Relaxed structures from a DFT study of these cases:
- perovskite SrTiO3 with 7 Ca for Sr in 8 formula units; one quasi-random cell, stress-free
- perovskite CaTiO3; stress-free

They can include metastable forms, forms that only their symmetry keeps from distorting, and reference structures, such as a clean host or a free molecule. Many lattices were held, and may come from another functional. Learned potentials proposed many of the starting structures, and made any amorphous part.

A crystal, started in the perovskite structure (Ca7SrTi8O24), loosely relaxed in PBEsol with the lattice free:
{"group": "Pmm2", "cell": {"a": 7.611, "b": 7.621, "c": 7.729}, "sites": [["Ca", "1a", 0, 0, 0.498], ["Ca", "1a", 0, 0, 0.9489], ["Ca", "1b", 0, 0.5, 0.0205], ["Ca", "1b", 0, 0.5, 0.5211], ["Ca", "1c", 0.5, 0, 0.9764], ["Ca", "1d", 0.5, 0.5, 0.0021], ["Ca", "1d", 0.5, 0.5, 0.4509], ["O", "2e", 0.2182, 0, 0.2967], ["O", "2e", 0.2806, 0, 0.7391], ["O", "2f", 0.2087, 0.5, 0.7907], ["O", "2f", 0.2855, 0.5, 0.218], ["O", "2g", 0, 0.2176, 0.7111], ["O", "2g", 0, 0.2938, 0.2953], ["O", "2h", 0.5, 0.2138, 0.2194], ["O", "2h", 0.5, 0.2739, 0.806], ["O", "4i", 0.2051, 0.2202, 0.0078], ["O", "4i", 0.2887, 0.2853, 0.5088], ["Sr", "1c", 0.5, 0, 0.4831], ["Ti", "4i", 0.2441, 0.246, 0.2398], ["Ti", "4i", 0.2536, 0.2555, 0.7427]]}

A crystal, started in the perovskite structure (Ca7SrTi8O24), relaxed in PBEsol with the lattice free:
{"group": "Pm", "cell": {"a": 7.641, "b": 7.616, "c": 7.644, "beta": 90.84}, "sites": [["Ca", "1a", 0.025, 0, 0.9851], ["Ca", "1a", 0.5141, 0, 0.9769], ["Ca", "1a", 0.5222, 0, 0.4841], ["Ca", "1b", 0.476, 0.5, 0.5175], ["Ca", "1b", 0.4823, 0.5, 0.0293], ["Ca", "1b", 0.9739, 0.5, 0.0161], ["Ca", "1b", 0.9819, 0.5, 0.5257], ["O", "1a", 0.2139, 0, 0.7312], ["O", "1a", 0.2844, 0, 0.2925], ["O", "1a", 0.7023, 0, 0.2235], ["O", "1a", 0.7837, 0, 0.7925], ["O", "1b", 0.2191, 0.5, 0.2008], ["O", "1b", 0.3036, 0.5, 0.78], ["O", "1b", 0.7223, 0.5, 0.706], ["O", "1b", 0.8014, 0.5, 0.2737], ["O", "2c", 0.0006, 0.211, 0.2074], ["O", "2c", 0.0028, 0.2895, 0.7868], ["O", "2c", 0.2136, 0.292, 0.4995], ["O", "2c", 0.2928, 0.2134, 0.0004], ["O", "2c", 0.5005, 0.2948, 0.2868], ["O", "2c", 0.502, 0.2088, 0.7095], ["O", "2c", 0.7092, 0.2892, 0.9981], ["O", "2c", 0.7822, 0.2207, 0.4982], ["Sr", "1a", 0.012, 0, 0.4852], ["Ti", "2c", 0.2476, 0.2515, 0.2517], ["Ti", "2c", 0.2503, 0.252, 0.7552], ["Ti", "2c", 0.7451, 0.2512, 0.7531], ["Ti", "2c", 0.747, 0.2518, 0.2519]]}

A crystal, started in the perovskite structure (Ca7SrTi8O24), relaxed in r2SCAN+rVV10 with the lattice free:
{"group": "Pm", "cell": {"a": 7.648, "b": 7.631, "c": 7.652, "beta": 90.68}, "sites": [["Ca", "1a", 0.024, 0, 0.9856], ["Ca", "1a", 0.5135, 0, 0.9787], ["Ca", "1a", 0.521, 0, 0.485], ["Ca", "1b", 0.4784, 0.5, 0.5169], ["Ca", "1b", 0.4835, 0.5, 0.0277], ["Ca", "1b", 0.9761, 0.5, 0.015], ["Ca", "1b", 0.9828, 0.5, 0.524], ["O", "1a", 0.2152, 0, 0.7312], ["O", "1a", 0.2839, 0, 0.291], ["O", "1a", 0.7033, 0, 0.2245], ["O", "1a", 0.7826, 0, 0.7909], ["O", "1b", 0.219, 0.5, 0.2023], ["O", "1b", 0.3013, 0.5, 0.7799], ["O", "1b", 0.7223, 0.5, 0.7085], ["O", "1b", 0.7993, 0.5, 0.273], ["O", "2c", 0.0023, 0.2881, 0.7865], ["O", "2c", 0.2137, 0.291, 0.4996], ["O", "2c", 0.2917, 0.2143, 0.0004], ["O", "2c", 0.4999, 0.2937, 0.2864], ["O", "2c", 0.5015, 0.2103, 0.71], ["O", "2c", 0.709, 0.2875, 0.9983], ["O", "2c", 0.7813, 0.2223, 0.4984], ["O", "2c", 0, 0.212, 0.208], ["Sr", "1a", 0.0112, 0, 0.4865], ["Ti", "2c", 0.2489, 0.2517, 0.2518], ["Ti", "2c", 0.2512, 0.2517, 0.7546], ["Ti", "2c", 0.7459, 0.2513, 0.7531], ["Ti", "2c", 0.7482, 0.2515, 0.2514]]}

A crystal, started in the perovskite structure (Ca7SrTi8O24), relaxed in LDA with the lattice free:
{"group": "Pm", "cell": {"a": 7.566, "b": 7.542, "c": 7.57, "beta": 90.93}, "sites": [["Ca", "1a", 0.0284, 0, 0.984], ["Ca", "1a", 0.5157, 0, 0.9735], ["Ca", "1a", 0.5252, 0, 0.4827], ["Ca", "1b", 0.4758, 0.5, 0.5181], ["Ca", "1b", 0.4818, 0.5, 0.0307], ["Ca", "1b", 0.9734, 0.5, 0.0164], ["Ca", "1b", 0.9813, 0.5, 0.5263], ["O", "1a", 0.2119, 0, 0.7315], ["O", "1a", 0.2843, 0, 0.295], ["O", "1a", 0.6996, 0, 0.2227], ["O", "1a", 0.7842, 0, 0.795], ["O", "1b", 0.2175, 0.5, 0.2], ["O", "1b", 0.3049, 0.5, 0.7816], ["O", "1b", 0.7211, 0.5, 0.705], ["O", "1b", 0.8019, 0.5, 0.2749], ["O", "2c", 0.0017, 0.2906, 0.7884], ["O", "2c", 0.2115, 0.2934, 0.5006], ["O", "2c", 0.2931, 0.2118, 0.0014], ["O", "2c", 0.4993, 0.296, 0.2886], ["O", "2c", 0.501, 0.2071, 0.7089], ["O", "2c", 0.7067, 0.2905, 0.9987], ["O", "2c", 0.7818, 0.2192, 0.4989], ["O", "2c", 0.9991, 0.2098, 0.2065], ["Sr", "1a", 0.013, 0, 0.4837], ["Ti", "2c", 0.2501, 0.2515, 0.2509], ["Ti", "2c", 0.2521, 0.2519, 0.7533], ["Ti", "2c", 0.7474, 0.2512, 0.7521], ["Ti", "2c", 0.7489, 0.2513, 0.2496]]}
